Relaxed structures from a DFT study of a regular O atom near the interface of amorphous Al2O3 on amorphous InGaZnO4

They can include metastable forms and reference structures, such as a clean host or a free molecule. Learned potentials proposed many of the starting structures, and made any amorphous part.

A reaction's end (Al52Ga20HIn20O158Zn20, charge +1), relaxed in HSE06:
271
Lattice="11 0 0 0 11 0 0 0 25.6374" pbc="T T T"
O 7.579 9.452 0.226
O 0.258 9.902 0.239
Ga 8.3 3.736 0.297
In 2.591 3.945 0.475
Zn 6.903 0.214 0.63
O 5.706 7.187 0.649
Zn 3.541 0.529 0.651
Ga 5.694 5.305 1.058
O 8.989 5.306 1.078
In 10.953 6.125 1.12
In 3.578 7.507 1.058
O 1.387 7.699 1.111
In 9.405 9.058 1.054
O 5.85 3.216 1.169
O 3.843 5.384 1.294
O 3.069 2.2 1.619
O 9.067 2.673 1.625
Zn 10.976 2.883 1.608
O 3.342 9.798 1.576
O 0.395 0.958 1.731
Zn 1.466 9.629 1.818
O 0.911 4.47 2.175
O 5.817 0.266 2.313
Ga 5.808 2.083 2.547
O 9.654 7.51 2.533
O 8.818 10.543 2.501
O 6.397 5.554 2.866
Zn 8.468 5.756 2.931
Ga 10.38 0.286 3.086
O 4.307 7.693 3.064
Ga 2.842 1.999 3.409
In 4.285 9.865 3.45
Zn 8.821 2.845 3.522
O 0.416 9.714 3.486
O 1.099 6.72 3.721
O 7.138 2.031 3.829
O 4.602 2.654 3.866
Zn 5.008 4.646 3.942
Ga 1.379 4.873 3.933
Ga 10.764 7.964 3.943
O 2.917 0.334 4.116
In 7.398 10.882 4.128
O 9.272 4.521 4.304
Zn 2.922 7.104 4.28
In 6.045 7.323 4.253
O 1.66 2.996 4.359
O 6.042 9.37 4.396
O 10.11 1.451 4.491
O 3.235 5.157 4.55
Zn 1.62 10.163 5.016
O 7.879 6.892 5.089
O 2.987 8.825 5.133
Ga 5.688 2.341 5.473
O 8.75 10.075 5.54
Zn 0.053 2.992 5.616
O 6.187 4.152 5.559
O 10.641 8.115 5.742
O 0.847 4.891 5.841
O 6.562 0.831 5.933
In 8.252 5.007 6.018
O 5.034 6.845 6.076
In 2.739 3.942 6.298
In 9.764 0.566 6.501
O 4.113 2.261 6.556
In 8.68 8.236 6.6
Zn 0.336 6.538 6.668
O 0.828 10.729 6.716
In 3.88 8.294 6.94
O 9.64 2.658 7.008
Zn 2.699 0.892 7.1
O 1.424 2.487 7.141
Zn 5.488 5.277 7.128
O 4.16 10.374 7.31
O 9.471 6.276 7.357
O 1.752 7.687 7.601
In 6.38 10.811 7.675
O 3.931 4.452 7.932
O 7.373 4.579 7.933
O 7.077 8.804 7.853
Ga 0.806 9.289 7.888
O 8.433 0.447 8.165
In 8.059 2.601 8.523
Ga 4.38 2.691 8.512
O 6.072 1.91 8.627
O 10.117 9.035 8.615
In 0.26 2.98 8.797
Zn 8.855 5.503 9.027
O 4.246 8.313 9.047
O 3.303 1.15 9.101
H 6.509 5.486 9.099
Ga 3.889 10.21 9.193
O 5.76 6.076 9.321
O 1.974 9.724 9.338
O 10.97 1.052 9.51
O 9.487 3.767 9.638
Zn 2.212 7.595 9.567
In 6.312 8.199 9.697
O 5.699 10.415 9.791
O 1.659 3.874 10.011
In 9.339 10.957 10.002
Zn 1.651 0.455 10.146
Ga 9.953 7.924 10.135
O 8.287 7.035 10.192
O 4.487 3.393 10.333
O 0.418 6.882 10.357
Zn 6.112 1.277 10.548
Ga 4.549 5.226 10.522
O 8.069 1.545 10.586
O 3.168 6.468 10.775
Ga 2.84 2.964 11.17
O 9.711 9.379 11.295
In 1.161 5.305 11.594
O 2.15 1.378 11.714
In 9.176 2.83 11.792
O 5.896 8.487 11.93
O 3.381 9.38 11.868
O 5.41 5.943 12.045
Zn 7.546 6.284 12.001
Ga 4.207 7.55 11.992
O 5.239 1.237 12.238
O 10.93 3.694 12.277
O 2.913 4.295 12.406
O 8.095 4.525 12.39
Zn 4.978 10.355 12.435
O 10.119 1.07 12.79
Ga 0.937 1.252 13.085
Ga 9.791 8.946 13.105
O 8.285 7.771 13.194
O 0.537 8.275 13.406
Ga 2.282 9.12 13.359
Zn 4.327 4.903 13.503
O 3.265 7.366 13.528
O 0.637 5.607 13.637
Ga 5.935 2.046 13.697
O 7.791 2.191 13.761
Ga 6.684 8.445 13.778
O 1.525 10.744 13.947
O 5.872 3.844 14.02
Al 0.07 4.006 14.076
Al 7.747 4.072 14.064
O 6.23 10.191 14.07
O 1.045 2.55 14.321
Al 0.652 6.981 14.643
O 9.481 9.933 14.597
In 9.292 1.06 14.8
O 9.437 3.83 14.834
O 7.466 5.595 15.032
O 3.119 9.239 15.119
O 5.746 7.616 15.224
Al 3.644 7.517 15.347
O 5.314 1.458 15.375
O 4.132 5.71 15.365
O 10.197 7.232 15.585
O 1.973 6.783 15.747
Al 1.958 10.438 15.693
Al 6.17 10.935 15.679
O 3.081 3.423 15.839
Al 5.837 5.701 15.842
Al 1.412 2.533 16.082
O 0.667 4.275 16.074
Al 2.442 5.061 16.103
Al 8.638 6.492 16.062
Al 9.837 8.967 16.055
O 7.812 0.318 16.216
O 2.251 1.013 16.317
O 10.53 1.883 16.423
Al 4.598 2.77 16.423
O 8.196 8.25 16.367
O 0.465 9.659 16.383
Al 9.82 3.576 16.66
O 5.756 4.107 16.777
O 5.529 9.751 16.799
Al 6.521 8.227 16.941
O 8.08 2.803 17.234
O 8.927 5.141 17.193
O 3.956 7.666 17.298
O 6.661 6.401 17.363
Al 7.29 4.313 17.627
O 2.721 10.163 17.682
Al 7.897 1.151 17.775
O 4.294 1.942 17.933
O 2.51 5.22 17.867
Al 4.185 9.312 17.85
Al 2.631 1.064 18.15
O 1.53 2.589 18.059
Al 0.976 9.582 18.098
Al 2.731 6.881 18.346
O 10.317 3.514 18.491
O 6.484 0.539 18.645
O 1.373 7.949 18.577
O 10.191 9.094 18.574
O 9.33 0.813 18.742
Al 10.889 1.797 18.659
Al 1.147 4.31 18.651
O 6.735 8.498 18.718
O 0.872 0.212 18.832
O 0.113 5.749 18.9
Al 7.204 6.786 19.149
Al 9.454 5.05 19.215
O 7.465 4.743 19.33
O 8.94 6.833 19.326
Al 10.691 7.439 19.287
Al 5.117 1.513 19.473
O 4.545 9.35 19.63
Al 9.478 10.307 19.655
Al 6.376 9.971 19.794
O 3.339 0.886 19.882
O 3.467 6.739 19.949
O 1.879 4.246 20.348
O 0.452 1.921 20.448
O 5.954 6.39 20.354
O 5.984 2.807 20.453
O 7.99 10.181 20.503
Al 0.969 0.202 20.721
Al 4.848 7.767 20.739
Al 6.153 4.626 20.79
O 5.566 0.358 20.879
O 9.767 4.707 20.942
O 2.059 9.76 20.851
Al 3.749 10.47 20.942
O 0.1 7.476 21.012
Al 2.952 5.478 21.061
O 10.437 10.38 21.085
O 6.198 8.791 21.45
Al 1.303 3.002 21.477
O 4.377 4.575 21.642
Al 6.599 1.665 21.809
Al 0.056 5.779 21.808
Al 1.659 8.172 21.771
O 3.614 8.246 22.002
Al 7.592 9.62 22.128
O 8.262 2.344 22.243
O 1.824 6.284 22.151
O 7.186 4.852 22.304
Al 8.871 4.196 22.388
O 0.992 0.474 22.53
O 2.69 2.454 22.504
O 0.436 3.976 22.631
O 3.86 10.933 22.749
Al 4.146 3.361 22.909
Al 10.603 10.241 22.868
O 6.995 0.107 23.001
O 9.056 9.073 22.982
O 5.609 2.388 23.122
O 9.788 5.933 23.088
Al 2.461 0.849 23.3
O 0.762 8.86 23.274
O 5.039 6.459 23.614
Al 4.148 7.92 23.628
Al 6.582 5.758 23.708
Al 9.282 7.46 23.75
Al 5.349 10.838 23.712
Al 8.695 1.714 23.856
O 9.987 0.523 24.177
O 9.31 3.534 24.198
O 7.588 7.159 24.186
O 5.367 9.134 24.239
Al 0.097 3.915 24.32
O 4.068 3.475 24.675
O 2.832 8.052 24.762
O 2.131 0.52 24.956
Al 5.716 2.641 25.012
Al 1.043 8.396 25.004
O 6.696 4.61 25.102
O 5.192 0.807 25.208
O 7.502 1.952 25.172
O 1.008 5.111 25.21
O 10.266 7.656 25.221
Al 6.556 8.211 25.181
O 0.563 2.556 25.332
Al 0.426 0.731 25.491

A reaction's end (Al52Ga20HIn20O158Zn20, charge +1), relaxed in HSE06:
271
Lattice="11 0 0 0 11 0 0 0 25.6374" pbc="T T T"
O 7.579 9.421 0.219
O 0.267 9.881 0.245
Ga 8.308 3.713 0.282
In 2.59 3.923 0.465
Zn 6.89 0.179 0.591
Zn 3.547 0.489 0.643
O 5.71 7.153 0.654
O 8.986 5.3 1.04
In 9.409 9.031 1.042
Ga 5.7 5.274 1.054
In 10.956 6.101 1.114
In 3.582 7.471 1.064
O 1.389 7.67 1.111
O 5.843 3.185 1.167
O 3.851 5.342 1.324
O 3.039 2.171 1.588
O 9.07 2.672 1.624
Zn 10.976 2.868 1.602
O 3.345 9.747 1.564
O 0.399 0.944 1.732
Zn 1.469 9.592 1.823
O 0.917 4.452 2.175
O 5.787 0.208 2.267
Ga 5.84 2.02 2.52
O 9.649 7.486 2.532
O 8.845 10.498 2.499
O 6.395 5.504 2.884
Zn 8.463 5.732 2.884
Ga 10.395 0.259 3.085
O 4.325 7.636 3.079
Ga 2.809 1.967 3.372
In 4.312 9.818 3.425
Zn 8.817 2.811 3.534
O 0.43 9.691 3.498
O 1.092 6.707 3.712
O 7.178 1.91 3.774
O 4.588 2.592 3.809
Zn 4.933 4.596 3.859
Ga 1.354 4.862 3.942
Ga 10.755 7.946 3.946
O 2.935 0.305 4.078
In 7.418 10.805 4.107
O 9.354 4.516 4.21
Zn 2.906 7.1 4.265
In 6.062 7.243 4.311
O 1.677 2.991 4.363
O 6.074 9.29 4.353
O 10.145 1.43 4.49
O 3.225 5.155 4.558
Zn 1.644 10.171 5.018
O 7.919 6.856 5.146
O 2.999 8.818 5.116
Ga 5.518 2.157 5.435
O 6.156 3.914 5.424
Zn 0.147 2.929 5.638
O 8.766 10.074 5.556
O 10.631 8.083 5.743
O 6.452 0.703 5.878
O 0.837 4.922 5.862
In 8.657 5.058 6.031
O 5.053 6.847 6.157
In 2.773 4.025 6.347
H 6.415 4.144 6.34
In 9.775 0.584 6.491
O 4.037 2.265 6.57
In 8.694 8.252 6.636
Zn 0.397 6.587 6.743
O 0.852 10.764 6.719
O 9.634 2.721 6.944
In 3.878 8.35 6.932
Zn 2.644 0.942 7.169
O 1.422 2.584 7.209
O 4.136 10.414 7.327
O 9.524 6.325 7.492
O 7.356 4.542 7.599
Zn 5.565 5.681 7.604
O 1.773 7.748 7.629
In 6.38 10.804 7.695
O 4.031 4.497 7.923
O 7.09 8.808 7.886
Ga 0.837 9.349 7.938
O 8.435 0.485 8.132
In 8.05 2.622 8.466
Ga 4.398 2.747 8.544
O 6.077 1.94 8.606
O 10.141 9.093 8.636
In 0.205 3.108 8.836
Zn 8.479 5.567 9.048
O 4.237 8.342 9.038
O 3.323 1.212 9.123
Ga 3.888 10.246 9.212
O 5.986 6.111 9.443
O 1.984 9.809 9.37
O 10.949 1.141 9.479
O 9.359 3.85 9.585
Zn 2.291 7.627 9.608
In 6.315 8.198 9.746
O 5.701 10.44 9.791
O 1.653 3.949 10.019
In 9.358 10.983 9.991
Zn 1.639 0.563 10.13
Ga 10.01 7.949 10.154
O 8.347 7.111 10.259
O 4.509 3.458 10.364
O 0.517 6.978 10.407
Ga 4.735 5.295 10.533
Zn 6.123 1.293 10.552
O 8.072 1.551 10.569
O 3.258 6.46 10.79
Ga 2.85 3.047 11.182
O 9.755 9.425 11.303
In 1.186 5.365 11.625
O 2.148 1.451 11.708
In 9.148 2.85 11.788
O 3.384 9.387 11.877
Zn 7.576 6.316 12.029
Ga 4.223 7.553 12.034
O 5.895 8.52 11.958
O 5.446 5.972 12.147
O 5.242 1.25 12.237
O 10.9 3.743 12.247
O 8.075 4.537 12.4
O 2.858 4.302 12.489
Zn 4.97 10.371 12.456
O 10.12 1.103 12.784
Ga 0.941 1.283 13.077
Ga 9.795 8.986 13.111
O 8.296 7.806 13.217
O 0.529 8.299 13.432
Ga 2.272 9.133 13.358
Zn 4.319 4.907 13.517
O 3.237 7.376 13.541
Ga 5.93 2.051 13.705
O 0.599 5.636 13.657
O 7.785 2.202 13.757
Ga 6.688 8.467 13.796
O 1.53 10.773 13.934
O 5.862 3.846 14.047
Al 0.041 4.025 14.048
Al 7.732 4.085 14.073
O 6.226 10.213 14.085
O 1.015 2.578 14.322
O 9.482 9.964 14.609
Al 0.636 7.005 14.669
In 9.291 1.085 14.801
O 9.427 3.839 14.837
O 7.461 5.611 15.04
O 3.111 9.256 15.122
O 5.737 7.632 15.231
O 5.307 1.47 15.382
O 4.123 5.727 15.377
Al 3.631 7.532 15.354
O 10.187 7.255 15.617
Al 1.95 10.459 15.682
Al 6.167 10.952 15.692
O 3.071 3.435 15.84
Al 5.829 5.717 15.844
O 1.962 6.797 15.766
Al 1.399 2.55 16.081
O 0.658 4.288 16.11
Al 2.434 5.073 16.109
Al 8.624 6.514 16.077
Al 9.826 8.993 16.07
O 7.81 0.335 16.221
O 2.242 1.03 16.312
O 10.524 1.895 16.43
Al 4.592 2.788 16.422
O 8.18 8.276 16.366
O 0.464 9.677 16.379
Al 9.825 3.594 16.662
O 5.748 4.124 16.785
O 5.522 9.767 16.81
Al 6.508 8.241 16.945
O 8.076 2.817 17.236
O 8.923 5.154 17.199
O 3.951 7.682 17.302
O 6.664 6.415 17.364
Al 7.285 4.325 17.627
O 2.717 10.183 17.686
Al 7.895 1.166 17.779
O 4.291 1.956 17.931
O 2.514 5.228 17.874
Al 4.177 9.327 17.854
Al 2.628 1.077 18.145
O 1.526 2.592 18.065
Al 0.975 9.593 18.09
Al 2.725 6.891 18.345
O 10.312 3.521 18.497
O 6.481 0.549 18.648
Al 1.141 4.319 18.638
O 1.37 7.963 18.578
O 10.181 9.101 18.558
O 9.324 0.823 18.747
Al 10.884 1.804 18.661
O 6.727 8.506 18.724
O 0.862 0.215 18.836
O 0.11 5.759 18.895
Al 9.451 5.059 19.211
Al 7.2 6.794 19.153
O 7.459 4.754 19.331
O 8.936 6.843 19.331
Al 10.688 7.448 19.283
Al 5.114 1.524 19.468
O 4.54 9.359 19.634
Al 9.476 10.312 19.649
Al 6.373 9.98 19.794
O 3.337 0.898 19.879
O 3.463 6.746 19.947
O 1.873 4.248 20.342
O 5.985 2.811 20.449
O 5.952 6.397 20.36
O 0.445 1.918 20.452
O 7.989 10.181 20.5
Al 0.963 0.199 20.72
Al 4.843 7.772 20.737
Al 6.153 4.629 20.786
O 5.565 0.365 20.878
O 9.766 4.708 20.936
O 2.062 9.762 20.852
Al 3.746 10.483 20.933
O 0.101 7.477 21.009
Al 2.949 5.478 21.053
O 10.435 10.369 21.082
Al 1.304 3 21.469
O 6.191 8.798 21.455
O 4.374 4.575 21.637
Al 6.598 1.666 21.802
Al 0.056 5.775 21.8
Al 1.662 8.167 21.768
O 3.61 8.228 22.008
O 1.82 6.276 22.148
Al 7.596 9.614 22.123
O 8.264 2.331 22.235
O 7.189 4.841 22.3
Al 8.877 4.184 22.381
O 0.987 0.466 22.531
O 2.689 2.448 22.501
O 0.43 3.965 22.624
O 3.857 10.924 22.741
Al 4.146 3.358 22.901
Al 10.605 10.226 22.865
O 6.997 0.097 23.001
O 9.056 9.057 22.977
O 5.612 2.39 23.115
O 9.79 5.92 23.085
Al 2.459 0.841 23.296
O 0.768 8.851 23.274
O 5.043 6.44 23.629
Al 4.145 7.897 23.63
Al 6.585 5.736 23.707
Al 9.282 7.444 23.745
Al 5.348 10.813 23.696
Al 8.693 1.691 23.846
O 9.985 0.5 24.178
O 9.31 3.515 24.191
O 7.589 7.136 24.185
O 5.362 9.115 24.243
Al 0.097 3.895 24.312
O 4.07 3.469 24.669
O 2.833 8.018 24.767
O 2.133 0.497 24.951
Al 5.715 2.625 25.001
Al 1.048 8.376 25.001
O 6.694 4.583 25.099
O 5.187 0.791 25.187
O 7.502 1.93 25.166
O 1.011 5.088 25.206
O 10.272 7.639 25.214
Al 6.551 8.181 25.177
O 0.559 2.535 25.325
Al 0.431 0.71 25.49
